Relaxed structures from a DFT study of interstitial H in amorphous In-Ga-Zn oxide (In:Ga:Zn = 2:1:3)

They can include metastable forms and reference structures, such as a clean host or a free molecule. Learned potentials proposed many of the starting structures, and made any amorphous part.

A periodic cell (Ga12HIn24O90Zn36, charge +1), relaxed in r2SCAN:
163
Lattice="12.6329 0 0 0 12.6329 0 0 0 12.6329" pbc="T T T"
In 6.37 12.02 0.085
Zn 11.025 7.061 0.428
In 1.839 8.401 0.407
Zn 11.502 9.864 0.442
O 3.448 2.106 0.486
Zn 4.272 5.711 0.49
Zn 1.491 1.765 0.575
Ga 0.714 5.075 0.555
Zn 10.896 0.559 0.746
O 1.618 10.774 0.673
O 8.363 11.186 0.683
O 12.144 1.986 0.888
O 2.275 6.125 0.856
O 5.542 7.096 0.9
O 5.699 10.217 1.083
O 12.502 8.356 1.223
O 6.266 1.082 1.309
Zn 3.586 10.818 1.291
O 5.155 4.202 1.642
O 11.186 11.439 1.595
O 9.25 4.056 1.771
In 7.919 2.332 1.883
In 8.279 6.476 2.021
O 9.437 0.928 2.072
O 2.998 8.975 2.079
Zn 0.568 11.647 2.143
O 0.209 4.446 2.241
O 10.424 6.452 2.244
Ga 9.266 11.683 2.203
Zn 3.779 2.805 2.289
O 1.433 0.774 2.411
Zn 4.643 7.997 2.351
O 8.2 8.634 2.355
Ga 6.787 9.886 2.545
Zn 0.332 2.43 2.829
Zn 2.207 5.716 2.847
H 9.001 8.83 2.908
Zn 11.783 7.745 2.977
O 3.979 11.664 3.029
Zn 5.732 0.169 3.126
O 7.327 11.54 3.132
In 10.942 4.569 3.304
Ga 5.323 5.062 3.321
O 7.106 5.639 3.425
O 4.115 6.459 3.363
O 3.017 4.098 3.502
Zn 1.655 8.936 3.516
O 4.614 1.673 3.614
O 0.958 7.094 3.613
O 5.575 9.114 3.737
O 0.748 10.585 3.742
O 7.792 2.303 3.945
O 10.64 8.911 3.914
O 11.409 2.413 4.036
O 9.803 11.692 3.973
In 2.833 0.644 4.072
In 9.688 1.312 4.264
O 1.538 2.297 4.654
In 4.064 10.387 4.694
In 11.539 10.704 4.669
O 9.605 4.557 4.913
O 5.532 4.286 5.002
In 7.656 4.173 5.078
O 12.099 5.184 5.116
Zn 3.796 7.047 5.156
O 2.796 8.752 5.197
In 7.906 11.547 5.245
Ga 2.693 3.701 5.334
Ga 0.793 6.344 5.324
Zn 5.661 2.034 5.385
O 6.022 12.557 5.369
Zn 6.377 8.595 5.541
Zn 9.659 8.615 5.544
O 7.986 9.508 5.463
O 2.516 5.664 5.739
O 3.135 12.006 5.757
In 0.023 1.815 5.922
O 12.232 12.402 5.856
O 9.171 0.374 6.057
O 3.889 2.479 6.093
O 5.308 7.217 6.33
O 5.085 9.925 6.523
O 0.518 7.611 6.6
O 10.818 10.06 6.588
O 7.143 2.586 6.689
In 10.651 5.022 6.668
Zn 5.517 5.319 6.696
O 10.048 7.137 6.788
Zn 1.408 11.899 6.782
Ga 2.012 8.653 6.918
O 11.576 3.076 7.042
O 7.477 5.457 6.988
In 5.05 11.902 7.17
O 1.873 3.819 7.327
Zn 10.916 11.941 7.333
Zn 11.531 8.384 7.393
O 1.409 1.04 7.585
Zn 8.139 0.979 7.575
O 1.395 10.187 7.551
Zn 8.376 7.055 7.793
Zn 2.719 5.542 7.896
In 3.198 2.2 7.974
O 3.044 7.683 8.128
O 6.977 12.042 8.147
In 5.066 8.377 8.175
O 9.54 4.012 8.332
O 4.554 4.631 8.263
Zn 0.296 3.813 8.392
In 7.467 3.826 8.367
Zn 10.531 2.299 8.498
O 7.163 8.4 8.508
O 9.874 0.511 8.588
O 4.582 0.634 8.655
O 11.88 5.431 8.796
O 12.208 11.872 8.981
O 11.961 8.499 9.275
Zn 0.5 10.122 9.287
Zn 0.686 0.861 9.406
O 7.588 1.968 9.422
O 4.986 10.183 9.359
In 7.245 10.317 9.499
Ga 6.238 0.651 9.643
O 12.182 2.467 9.656
O 9.268 6.906 9.706
Zn 10.175 5.184 9.778
O 2.139 5.676 9.822
O 2.644 2.369 9.931
Ga 5.086 5.206 9.929
O 5.059 7.055 10.041
O 6.925 4.984 10.062
In 0.232 6.685 10.134
Zn 10.269 8.575 10.2
O 9.292 10.294 10.15
Zn 3.095 7.485 10.304
O 2.086 10.923 10.273
In 10.532 11.986 10.277
In 7.412 6.964 10.692
Ga 3.791 10.415 10.735
Zn 2.483 4.047 10.838
O 7.013 12.005 10.789
Zn 8.675 2.036 11.003
O 5.395 1.529 11.08
O 1.387 8.1 11.053
In 3.42 0.931 11.225
O 9.977 3.858 11.251
O 7.131 8.916 11.351
O 1.281 0.647 11.501
O 4.372 4.523 11.513
O 11.944 10.946 11.524
O 10.234 1.025 11.565
In 11.791 2.796 11.636
Ga 1.048 11.464 11.707
O 3.728 8.891 11.793
O 12.104 5.849 12.028
O 4.187 11.734 12.049
O 1.117 3.614 12.144
O 10.229 8.58 12.208
Zn 8.702 9.739 12.166
Zn 5.537 8.653 12.404
O 7.631 3.01 12.463
In 5.468 2.893 12.583
Ga 8.881 4.42 12.617
O 8.307 6.152 12.569

A periodic cell (Ga12HIn24O90Zn36, charge +1), relaxed in HSE06:
163
Lattice="12.6329 0 0 0 12.6329 0 0 0 12.6329" pbc="T T T"
Ga 8.902 4.412 0.017
In 6.357 12.025 0.083
Zn 11.054 7.083 0.426
In 1.832 8.396 0.407
Zn 11.506 9.874 0.428
O 3.456 2.129 0.492
Zn 4.264 5.71 0.492
Zn 1.495 1.76 0.555
Ga 0.704 5.061 0.565
Zn 10.887 0.552 0.714
O 1.611 10.779 0.669
O 8.335 11.166 0.706
O 12.152 1.96 0.846
O 2.262 6.111 0.869
O 5.514 7.109 0.903
O 5.691 10.226 1.073
O 12.504 8.37 1.227
O 6.274 1.081 1.307
Zn 3.578 10.808 1.285
O 11.173 11.441 1.586
O 5.154 4.207 1.655
O 9.295 4.008 1.775
In 7.935 2.314 1.878
In 8.318 6.529 2.023
O 9.441 0.916 2.06
O 2.978 8.963 2.07
Zn 0.558 11.646 2.142
O 0.155 4.414 2.222
O 10.429 6.448 2.235
Ga 9.276 11.678 2.191
Zn 3.781 2.839 2.318
O 1.426 0.782 2.405
Zn 4.628 8.002 2.365
O 8.198 8.657 2.378
Ga 6.777 9.907 2.535
Zn 0.319 2.421 2.833
Zn 2.225 5.735 2.856
H 8.992 8.856 2.936
Zn 11.775 7.747 2.982
O 3.967 11.653 3.031
Zn 5.714 0.178 3.118
O 7.31 11.55 3.138
In 10.929 4.558 3.3
Ga 5.406 5.105 3.296
O 7.172 5.652 3.402
O 4.14 6.441 3.374
O 2.912 4.077 3.509
Zn 1.653 8.941 3.524
O 4.586 1.666 3.626
O 0.955 7.097 3.624
O 5.568 9.135 3.73
O 0.71 10.575 3.737
O 7.817 2.298 3.928
O 10.621 8.904 3.92
O 11.404 2.389 4.047
O 9.801 11.687 3.959
In 2.817 0.629 4.051
In 9.689 1.292 4.249
O 1.542 2.245 4.699
In 4.065 10.399 4.704
In 11.518 10.691 4.671
O 9.607 4.542 4.909
O 5.572 4.3 4.961
In 7.673 4.142 5.081
O 12.076 5.21 5.111
Zn 3.793 7.041 5.165
O 2.805 8.761 5.195
In 7.895 11.552 5.224
Ga 2.669 3.689 5.344
Ga 0.791 6.342 5.328
Zn 5.645 2.036 5.396
O 6.021 12.564 5.387
Zn 6.366 8.624 5.543
O 7.981 9.529 5.468
Zn 9.649 8.622 5.563
O 2.507 5.662 5.746
O 3.129 12.016 5.737
In 0.005 1.795 5.926
O 12.221 12.393 5.857
O 9.147 0.368 6.028
O 3.912 2.544 6.13
O 5.313 7.228 6.329
O 5.069 9.943 6.526
O 0.536 7.605 6.605
O 10.832 10.039 6.585
O 7.154 2.598 6.684
In 10.64 5.016 6.652
Zn 5.538 5.322 6.674
O 10.044 7.125 6.798
Zn 1.411 11.892 6.763
Ga 2.024 8.653 6.918
O 11.584 3.08 7.032
O 7.489 5.444 6.988
In 5.07 11.904 7.176
O 1.87 3.809 7.328
Zn 10.925 11.916 7.336
Zn 11.541 8.354 7.399
O 1.391 10.182 7.537
O 1.402 1.024 7.599
Zn 8.139 0.965 7.567
Zn 8.367 7.05 7.81
Zn 2.737 5.526 7.899
In 3.175 2.175 7.968
O 3.063 7.706 8.131
In 5.077 8.378 8.179
O 6.975 12.043 8.167
O 9.548 4.013 8.325
O 4.575 4.678 8.257
Zn 0.288 3.815 8.387
In 7.481 3.824 8.363
Zn 10.546 2.299 8.492
O 7.164 8.444 8.46
O 9.882 0.51 8.565
O 4.591 0.633 8.644
O 11.889 5.43 8.825
O 12.189 11.856 8.987
O 11.96 8.484 9.288
Zn 0.497 10.115 9.27
Zn 0.675 0.838 9.41
O 7.583 1.97 9.418
O 4.987 10.173 9.366
In 7.237 10.311 9.5
Ga 6.24 0.647 9.648
O 12.187 2.456 9.661
O 9.25 6.907 9.721
Zn 10.174 5.185 9.774
O 2.147 5.68 9.818
O 2.702 2.385 9.931
Ga 5.1 5.22 9.924
O 6.936 4.987 10.05
In 0.246 6.675 10.147
O 5.082 7.063 10.05
Zn 10.262 8.581 10.204
O 9.282 10.306 10.155
Zn 3.101 7.493 10.294
O 2.072 10.89 10.274
In 10.519 11.992 10.266
In 7.426 6.934 10.736
Ga 3.786 10.422 10.729
Zn 2.498 4.053 10.842
O 6.989 11.985 10.795
Zn 8.656 2.058 11.011
O 5.418 1.524 11.102
O 1.392 8.073 11.073
In 3.442 0.957 11.237
O 9.982 3.865 11.267
O 7.135 8.885 11.345
O 1.321 0.638 11.476
O 10.211 1.023 11.54
O 4.397 4.531 11.512
O 11.938 10.996 11.537
In 11.788 2.799 11.627
Ga 1.055 11.464 11.7
O 3.719 8.904 11.787
O 12.115 5.857 12.035
O 4.177 11.746 12.033
O 1.108 3.621 12.132
O 10.225 8.592 12.211
Zn 8.691 9.748 12.153
Zn 5.528 8.653 12.392
O 7.627 3.025 12.486
In 5.468 2.9 12.592
O 8.304 6.133 12.599

A periodic cell (Ga12HIn24O90Zn36, charge +1), relaxed in r2SCAN:
163
Lattice="12.6329 0 0 0 12.6329 0 0 0 12.6329" pbc="T T T"
In 5.499 2.849 0.027
O 8.362 6.125 0.009
Ga 8.962 4.406 0.105
Zn 8.55 9.475 0.096
In 6.452 12.062 0.088
Zn 11.034 7.093 0.43
In 1.823 8.435 0.422
O 3.465 2.097 0.528
Ga 0.688 5.059 0.548
Zn 4.152 5.608 0.541
Zn 11.468 9.911 0.465
Zn 1.504 1.751 0.571
O 5.354 7.107 0.678
O 1.626 10.792 0.662
O 8.477 11.311 0.683
Zn 10.824 0.59 0.867
O 12.15 1.96 0.908
O 2.231 6.113 0.863
O 5.647 10.329 1.074
O 6.278 1.085 1.342
O 12.478 8.384 1.255
Zn 3.572 10.875 1.284
O 5.152 4.212 1.675
O 11.229 11.47 1.652
O 9.429 3.891 1.819
In 7.971 2.251 1.908
O 8.025 8.727 1.92
In 8.307 6.703 2.044
O 2.987 8.993 2.079
O 0.235 4.439 2.248
Zn 0.565 11.658 2.155
Zn 3.779 2.796 2.341
O 10.423 6.463 2.285
Zn 4.608 7.966 2.257
Ga 9.298 11.615 2.33
O 1.469 0.78 2.405
O 9.469 0.878 2.384
Ga 6.745 9.88 2.522
Zn 0.371 2.409 2.825
Zn 2.188 5.664 2.856
Zn 11.833 7.701 2.977
O 7.309 11.512 3.138
O 3.991 11.646 3.055
Zn 5.756 0.157 3.193
In 10.979 4.553 3.303
Ga 5.393 5.104 3.307
O 4.141 6.451 3.321
O 7.18 5.726 3.42
O 2.987 4.074 3.536
Zn 1.639 8.94 3.542
O 4.606 1.651 3.65
O 1.062 7.066 3.641
O 5.541 9.066 3.685
O 0.873 10.661 3.781
O 7.596 2.443 3.93
O 9.777 11.063 3.995
In 2.835 0.589 4.07
O 11.52 2.397 4.063
In 9.582 1.8 4.466
O 11.331 8.577 4.518
O 1.617 2.231 4.733
In 4.041 10.346 4.693
In 11.669 10.645 4.791
O 9.652 4.098 4.98
O 5.538 4.392 5.006
In 7.644 4.315 5.096
O 12.013 5.274 5.096
Zn 3.759 7.002 5.114
In 8.018 11.46 5.197
Zn 5.75 2.068 5.339
Ga 0.769 6.374 5.349
O 2.791 8.728 5.258
Ga 2.737 3.676 5.372
Zn 6.393 8.514 5.412
O 6.156 12.592 5.356
Zn 9.712 8.636 5.503
O 8 9.398 5.555
O 2.506 5.646 5.786
O 3.206 12.001 5.795
O 9.222 0.395 5.916
In 0.043 1.758 5.927
O 12.291 12.352 5.937
O 4.022 2.573 6.167
O 5.28 7.24 6.294
O 5.181 9.981 6.456
O 7.225 2.588 6.678
In 10.668 4.984 6.705
Zn 5.505 5.363 6.739
O 10.792 10.065 6.701
O 10.027 7.064 6.798
O 0.591 7.462 6.802
Zn 1.48 11.875 6.822
O 11.613 3.047 7.046
O 7.484 5.475 6.985
Ga 2.015 8.62 6.98
In 5.141 11.973 7.109
O 1.892 3.771 7.351
Zn 11.526 8.346 7.369
Zn 10.954 11.882 7.421
Zn 8.179 0.933 7.511
O 1.329 10.15 7.544
O 1.448 1.001 7.633
Zn 8.402 7.081 7.833
Zn 2.691 5.505 7.912
In 3.218 2.147 7.976
In 5.107 8.534 8.042
O 3.151 7.779 8.22
O 7.016 12.052 8.164
O 4.562 4.756 8.32
Zn 0.316 3.768 8.416
In 7.501 3.815 8.358
O 9.563 4.001 8.351
Zn 10.546 2.28 8.5
O 9.869 0.511 8.558
O 4.62 0.624 8.666
O 7.094 8.267 8.673
O 11.888 5.372 8.819
O 12.188 11.881 9.054
O 11.935 8.474 9.28
Zn 0.431 10.113 9.293
Zn 0.692 0.829 9.435
O 7.611 1.991 9.443
O 5.04 10.2 9.369
Ga 6.285 0.651 9.646
In 7.3 10.299 9.576
O 12.181 2.433 9.675
O 9.337 6.903 9.745
Zn 10.192 5.155 9.818
O 2.117 5.724 9.818
O 2.702 2.406 9.936
O 9.356 10.309 9.872
Ga 5.126 5.085 10.015
O 6.963 5.013 10.053
In 0.175 6.685 10.138
Zn 2.955 7.607 10.229
Zn 10.255 8.656 10.245
O 2.055 10.912 10.241
In 10.47 11.991 10.326
O 5.005 6.941 10.399
Ga 3.78 10.471 10.69
Zn 2.449 4.076 10.819
In 7.529 6.961 10.759
O 7.07 12.018 10.797
Zn 8.673 2.09 11.03
O 5.453 1.532 11.107
O 1.292 8.115 11.105
In 3.457 0.973 11.232
O 9.981 3.848 11.298
H 4.941 7.017 11.375
O 7.176 8.91 11.428
O 1.308 0.652 11.492
O 11.93 10.954 11.543
O 10.197 1.027 11.636
O 4.362 4.427 11.557
In 11.78 2.74 11.654
O 3.703 8.921 11.713
Ga 1.04 11.469 11.692
O 12.07 5.846 12.046
O 4.187 11.765 12.005
O 1.104 3.605 12.136
O 10.199 8.614 12.244
Zn 5.515 8.832 12.424
O 7.662 3.034 12.546

A periodic cell (Ga12HIn24O90Zn36, charge +1), relaxed in HSE06:
163
Lattice="12.6329 0 0 0 12.6329 0 0 0 12.6329" pbc="T T T"
In 5.497 2.844 0.033
O 8.344 6.111 0.025
Ga 8.963 4.403 0.116
Zn 8.543 9.468 0.097
In 6.453 12.062 0.09
Zn 11.062 7.112 0.432
In 1.816 8.44 0.419
O 3.47 2.112 0.532
Zn 4.142 5.589 0.547
Zn 11.474 9.921 0.46
Zn 1.506 1.744 0.555
Ga 0.678 5.048 0.552
O 5.314 7.111 0.669
O 1.618 10.798 0.662
O 8.459 11.302 0.696
Zn 10.812 0.579 0.833
O 12.149 1.938 0.872
O 2.221 6.088 0.878
O 5.644 10.336 1.061
O 6.287 1.084 1.334
O 12.486 8.395 1.263
Zn 3.567 10.869 1.277
O 11.217 11.476 1.647
O 5.157 4.206 1.688
O 9.433 3.882 1.819
In 7.973 2.25 1.904
O 8.002 8.719 1.917
In 8.329 6.716 2.044
O 2.967 8.984 2.069
O 0.185 4.418 2.231
Zn 0.559 11.661 2.16
O 10.423 6.459 2.277
Zn 4.588 7.962 2.261
Ga 9.303 11.622 2.324
O 1.459 0.795 2.407
O 9.463 0.882 2.366
Zn 3.785 2.815 2.363
Ga 6.736 9.888 2.509
Zn 0.328 2.396 2.804
Zn 2.196 5.671 2.863
Zn 11.832 7.689 2.986
O 7.297 11.511 3.138
O 3.977 11.64 3.057
Zn 5.745 0.158 3.194
In 10.967 4.556 3.303
Ga 5.443 5.127 3.295
O 4.156 6.435 3.327
O 7.218 5.73 3.41
O 2.917 4.054 3.546
Zn 1.637 8.944 3.547
O 4.59 1.645 3.66
O 1.059 7.065 3.654
O 5.529 9.081 3.671
O 0.841 10.653 3.781
O 7.616 2.45 3.916
O 9.777 11.092 3.99
In 2.826 0.585 4.059
O 11.509 2.386 4.074
In 9.578 1.789 4.446
O 11.293 8.593 4.494
In 4.039 10.355 4.696
O 1.626 2.189 4.781
In 11.65 10.638 4.791
O 9.652 4.105 4.972
O 5.562 4.404 4.986
In 7.651 4.299 5.101
O 11.998 5.292 5.094
Zn 3.758 6.997 5.119
In 8.017 11.466 5.176
O 2.801 8.735 5.256
Zn 5.736 2.076 5.353
Ga 2.723 3.664 5.383
Ga 0.771 6.367 5.356
Zn 6.387 8.539 5.394
O 6.161 12.598 5.362
Zn 9.706 8.636 5.535
O 7.997 9.42 5.545
O 2.501 5.643 5.793
O 3.206 12.006 5.778
O 9.196 0.404 5.891
In 0.029 1.745 5.925
O 12.282 12.348 5.933
O 4.034 2.615 6.196
O 5.288 7.256 6.286
O 5.172 9.999 6.451
O 7.233 2.604 6.676
In 10.659 4.979 6.69
Zn 5.526 5.377 6.728
O 10.806 10.049 6.703
O 10.028 7.055 6.815
O 0.605 7.47 6.793
Zn 1.482 11.87 6.802
O 11.621 3.052 7.035
O 7.497 5.463 6.984
Ga 2.028 8.621 6.98
In 5.162 11.978 7.104
O 1.894 3.761 7.355
Zn 11.537 8.326 7.385
Zn 10.969 11.866 7.423
Zn 8.179 0.923 7.505
O 1.337 10.148 7.534
O 1.442 0.986 7.641
Zn 2.711 5.48 7.921
Zn 8.396 7.069 7.853
In 3.2 2.12 7.967
In 5.115 8.555 8.026
O 3.172 7.81 8.226
O 7.014 12.051 8.176
O 9.575 4.006 8.344
O 4.586 4.803 8.324
Zn 0.31 3.77 8.41
In 7.519 3.813 8.355
O 9.88 0.511 8.539
Zn 10.562 2.28 8.492
O 4.633 0.627 8.64
O 7.088 8.29 8.656
O 11.9 5.376 8.842
O 12.18 11.872 9.062
O 11.944 8.464 9.3
Zn 0.439 10.111 9.279
Zn 0.69 0.817 9.438
O 7.607 1.993 9.438
O 5.042 10.197 9.373
Ga 6.282 0.65 9.644
In 7.296 10.297 9.582
O 12.185 2.427 9.679
Zn 10.197 5.16 9.815
O 2.129 5.719 9.817
O 9.323 6.905 9.76
O 2.738 2.405 9.93
O 9.345 10.32 9.887
O 6.975 5.018 10.037
Ga 5.141 5.092 10.021
In 0.197 6.678 10.148
Zn 2.985 7.602 10.237
O 2.047 10.896 10.244
Zn 10.252 8.663 10.251
In 10.468 11.993 10.312
O 5.025 6.928 10.461
Ga 3.779 10.483 10.683
Zn 2.461 4.066 10.823
In 7.533 6.947 10.782
O 7.04 12.007 10.801
Zn 8.658 2.101 11.035
O 5.46 1.537 11.11
O 1.315 8.083 11.12
In 3.471 0.991 11.245
O 9.986 3.854 11.311
H 4.962 6.976 11.439
O 7.179 8.89 11.426
O 1.337 0.645 11.479
O 10.184 1.023 11.609
In 11.774 2.74 11.645
O 4.38 4.418 11.557
O 11.927 10.992 11.555
O 3.701 8.943 11.71
Ga 1.045 11.471 11.689
O 12.081 5.857 12.048
O 4.178 11.778 11.992
O 1.09 3.606 12.125
O 10.202 8.621 12.252
Zn 5.511 8.831 12.411
O 7.657 3.038 12.558

A periodic cell (Ga12HIn24O90Zn36, charge -1), relaxed in r2SCAN:
163
Lattice="12.6329 0 0 0 12.6329 0 0 0 12.6329" pbc="T T T"
Zn 8.507 9.488 0.029
O 8.843 6.17 0.134
In 6.433 12.005 0.068
Ga 9.095 4.367 0.182
Zn 4.325 5.778 0.398
Zn 10.88 7.022 0.395
In 1.815 8.415 0.401
Zn 11.468 9.893 0.427
Zn 1.528 1.776 0.548
O 3.488 2.153 0.452
Ga 0.721 5.096 0.536
O 1.613 10.8 0.65
O 8.488 11.328 0.607
Zn 10.821 0.608 0.835
O 2.281 6.147 0.822
O 12.159 1.961 0.878
O 5.439 7.205 1.017
O 5.648 10.273 1.052
O 12.456 8.358 1.196
O 6.255 1.083 1.255
Zn 3.581 10.826 1.257
O 5.16 4.255 1.616
O 11.223 11.473 1.596
In 7.927 2.215 1.864
O 9.505 3.764 1.855
O 8.071 8.784 1.919
In 8.329 6.772 2.108
O 2.908 9.021 2.103
Zn 0.555 11.675 2.124
O 0.232 4.447 2.219
O 9.454 0.871 2.324
Zn 3.823 2.826 2.272
Ga 9.286 11.608 2.264
O 1.478 0.796 2.363
O 10.426 6.443 2.38
Zn 4.524 8.064 2.424
Ga 6.718 9.854 2.536
Zn 0.392 2.438 2.804
Zn 2.241 5.715 2.817
Zn 11.817 7.726 2.929
O 3.964 11.643 3.028
Zn 5.718 0.132 3.105
O 7.293 11.531 3.061
Ga 5.389 5.159 3.25
In 10.988 4.538 3.311
O 7.2 5.683 3.373
O 4.104 6.463 3.394
O 2.954 4.061 3.458
Zn 1.571 8.968 3.543
O 4.608 1.646 3.582
O 1.024 7.072 3.591
O 5.541 9.126 3.777
O 0.817 10.696 3.765
O 7.578 2.404 3.887
In 2.829 0.611 4.038
O 11.527 2.381 4.042
O 9.772 11.156 3.953
In 9.583 1.786 4.404
O 11.255 8.622 4.446
O 1.586 2.246 4.682
In 4.023 10.375 4.71
In 11.622 10.668 4.777
O 5.513 4.386 4.935
O 9.627 4.056 4.973
In 7.614 4.28 5.042
O 11.972 5.265 5.095
In 7.987 11.493 5.127
Zn 3.732 7.037 5.183
O 2.731 8.755 5.216
Zn 5.714 2.023 5.289
Ga 2.711 3.697 5.302
Ga 0.722 6.381 5.292
O 6.079 12.518 5.325
O 7.98 9.426 5.352
Zn 9.67 8.622 5.501
O 2.442 5.644 5.705
Zn 6.36 8.608 5.65
O 3.16 12.026 5.765
O 9.181 0.415 5.875
In 0.049 1.78 5.929
O 12.267 12.373 5.933
O 3.972 2.552 6.08
O 5.245 7.218 6.344
O 5.034 9.935 6.536
O 7.174 2.532 6.617
In 10.609 4.991 6.692
Zn 5.474 5.323 6.698
O 0.483 7.514 6.695
O 10.754 10.071 6.687
O 9.961 7.072 6.809
Zn 1.464 11.897 6.82
O 7.468 5.449 6.905
Ga 1.928 8.641 6.927
O 11.604 3.071 7.033
In 5.112 11.923 7.137
O 1.86 3.796 7.304
Zn 11.46 8.348 7.383
Zn 10.984 11.87 7.429
Zn 8.186 0.897 7.497
O 1.266 10.171 7.53
O 1.466 1.038 7.596
In 3.245 2.238 7.95
Zn 2.664 5.557 7.865
Zn 8.3 7.062 7.857
O 2.977 7.691 8.103
O 7 12.048 8.135
O 4.485 4.646 8.237
In 5.01 8.389 8.202
In 7.452 3.753 8.27
O 9.525 3.98 8.328
O 7.116 8.508 8.309
Zn 0.302 3.841 8.398
O 9.895 0.506 8.523
Zn 10.552 2.284 8.479
O 4.622 0.661 8.625
O 11.81 5.412 8.799
O 12.22 11.915 9.056
O 11.883 8.48 9.291
Zn 0.424 10.11 9.312
Zn 0.737 0.881 9.411
O 7.653 1.94 9.4
O 4.984 10.187 9.384
In 7.275 10.266 9.523
Ga 6.285 0.65 9.618
O 12.192 2.467 9.645
Zn 10.112 5.168 9.783
O 2.008 5.644 9.771
O 9.19 6.898 9.777
O 2.653 2.373 9.907
O 6.916 4.937 9.852
Ga 5.11 5.256 9.882
O 9.344 10.336 9.854
O 4.89 7.079 9.952
In 0.151 6.693 10.132
Zn 10.166 8.643 10.229
Zn 3.009 7.467 10.264
O 2.06 10.891 10.253
In 10.478 11.997 10.31
Ga 3.775 10.423 10.739
Zn 2.472 4.061 10.805
O 7.004 11.988 10.762
O 5.452 1.606 11.032
Zn 8.683 2.143 10.997
In 7.516 6.763 11.012
O 1.356 8.085 11.047
In 3.479 0.974 11.204
O 10.001 3.846 11.281
O 7.175 8.875 11.355
O 1.316 0.662 11.484
O 4.338 4.547 11.451
O 11.941 10.942 11.508
O 10.201 1.045 11.601
In 11.813 2.752 11.629
Ga 1.041 11.484 11.682
O 3.702 8.925 11.833
O 12.078 5.863 12.048
H 6.326 5.996 12.027
O 4.184 11.779 12.004
O 1.117 3.622 12.133
O 10.182 8.641 12.221
Zn 5.536 8.645 12.376
In 5.503 2.971 12.539
O 7.686 3.106 12.535

A periodic cell (Ga12HIn24O90Zn36, charge -1), relaxed in HSE06:
163
Lattice="12.6329 0 0 0 12.6329 0 0 0 12.6329" pbc="T T T"
Zn 8.499 9.481 0.041
O 8.847 6.162 0.15
In 6.432 12.002 0.072
Ga 9.097 4.364 0.191
Zn 4.292 5.764 0.407
Zn 10.898 7.035 0.396
In 1.808 8.413 0.4
Zn 11.474 9.902 0.425
Zn 1.527 1.771 0.534
O 3.493 2.174 0.454
Ga 0.709 5.083 0.539
O 8.469 11.319 0.625
O 1.606 10.806 0.651
Zn 10.813 0.603 0.811
O 12.162 1.945 0.845
O 2.262 6.129 0.836
O 5.398 7.195 1.006
O 5.648 10.276 1.044
O 12.46 8.367 1.201
O 6.264 1.076 1.253
Zn 3.579 10.811 1.25
O 5.165 4.252 1.627
O 11.212 11.479 1.595
In 7.925 2.212 1.861
O 9.503 3.757 1.858
O 8.049 8.769 1.925
In 8.363 6.777 2.116
O 2.894 9.007 2.094
Zn 0.552 11.676 2.129
O 0.193 4.425 2.204
O 9.446 0.875 2.312
Zn 3.831 2.846 2.294
Ga 9.292 11.617 2.261
O 1.474 0.809 2.365
O 10.435 6.433 2.379
Zn 4.513 8.058 2.428
Ga 6.71 9.86 2.527
Zn 0.378 2.432 2.807
Zn 2.25 5.719 2.828
Zn 11.821 7.714 2.939
O 3.954 11.635 3.029
Zn 5.706 0.133 3.099
O 7.279 11.528 3.067
Ga 5.436 5.185 3.237
In 10.981 4.534 3.312
O 7.234 5.695 3.37
O 4.117 6.448 3.402
O 2.885 4.039 3.467
Zn 1.576 8.971 3.548
O 4.594 1.64 3.592
O 1.023 7.07 3.603
O 5.531 9.138 3.768
O 0.784 10.684 3.764
O 7.593 2.414 3.874
O 9.767 11.173 3.948
In 2.824 0.607 4.026
O 11.517 2.371 4.049
In 9.577 1.782 4.387
O 11.213 8.634 4.42
O 1.589 2.209 4.721
In 4.027 10.387 4.716
In 11.602 10.658 4.773
O 5.536 4.399 4.913
O 9.627 4.061 4.966
In 7.62 4.269 5.045
O 11.961 5.275 5.094
In 7.984 11.501 5.11
Zn 3.733 7.034 5.189
O 2.744 8.765 5.211
Zn 5.704 2.027 5.303
Ga 2.696 3.685 5.315
Ga 0.723 6.372 5.298
O 6.084 12.524 5.338
O 7.977 9.45 5.373
Zn 9.661 8.624 5.524
Zn 6.348 8.637 5.643
O 2.437 5.641 5.71
O 3.155 12.033 5.744
O 9.157 0.426 5.85
In 0.033 1.763 5.927
O 12.257 12.366 5.925
O 3.984 2.588 6.105
O 5.25 7.232 6.345
O 5.025 9.952 6.538
O 7.179 2.55 6.618
In 10.601 4.983 6.679
Zn 5.495 5.334 6.684
O 0.493 7.528 6.676
O 10.768 10.055 6.685
O 9.964 7.061 6.82
Zn 1.464 11.891 6.793
O 7.482 5.44 6.9
Ga 1.939 8.644 6.92
O 11.614 3.073 7.022
In 5.137 11.924 7.138
O 1.87 3.788 7.308
Zn 11.469 8.327 7.392
Zn 10.994 11.854 7.428
Zn 8.186 0.891 7.492
O 1.282 10.171 7.524
O 1.456 1.022 7.602
In 3.224 2.203 7.94
Zn 2.689 5.543 7.872
Zn 8.299 7.056 7.871
O 2.989 7.708 8.097
O 4.51 4.693 8.239
In 5.018 8.391 8.207
O 7.003 12.048 8.152
In 7.466 3.756 8.27
O 9.535 3.981 8.318
O 7.115 8.516 8.315
Zn 0.301 3.839 8.39
O 9.904 0.505 8.505
Zn 10.568 2.284 8.473
O 4.634 0.659 8.604
O 11.821 5.41 8.815
O 12.21 11.901 9.061
O 11.892 8.469 9.304
Zn 0.434 10.106 9.296
Zn 0.733 0.863 9.414
O 7.648 1.943 9.399
O 4.986 10.176 9.393
In 7.271 10.266 9.534
Ga 6.282 0.652 9.62
O 12.198 2.458 9.649
O 6.933 4.954 9.835
Zn 10.117 5.164 9.778
O 2.008 5.641 9.767
O 9.196 6.898 9.789
O 2.692 2.372 9.903
Ga 5.132 5.279 9.885
O 9.335 10.347 9.866
O 4.888 7.095 9.958
In 0.16 6.682 10.142
Zn 3.004 7.468 10.249
Zn 10.172 8.657 10.237
O 2.052 10.869 10.26
In 10.476 11.998 10.298
Ga 3.774 10.431 10.739
Zn 2.485 4.057 10.8
O 6.978 11.982 10.769
O 5.458 1.614 11.038
Zn 8.67 2.148 11.005
In 7.541 6.767 11.025
O 1.362 8.056 11.065
In 3.492 0.991 11.222
O 10.006 3.843 11.294
O 4.359 4.553 11.448
O 7.177 8.867 11.358
O 1.345 0.653 11.471
O 11.936 10.978 11.521
O 10.189 1.037 11.578
In 11.811 2.75 11.619
Ga 1.045 11.483 11.681
O 3.69 8.946 11.841
O 12.083 5.868 12.05
H 6.342 6.017 12.021
O 4.178 11.791 11.992
O 1.107 3.626 12.119
O 10.181 8.648 12.23
Zn 5.524 8.627 12.363
In 5.5 2.979 12.538
O 7.68 3.111 12.548
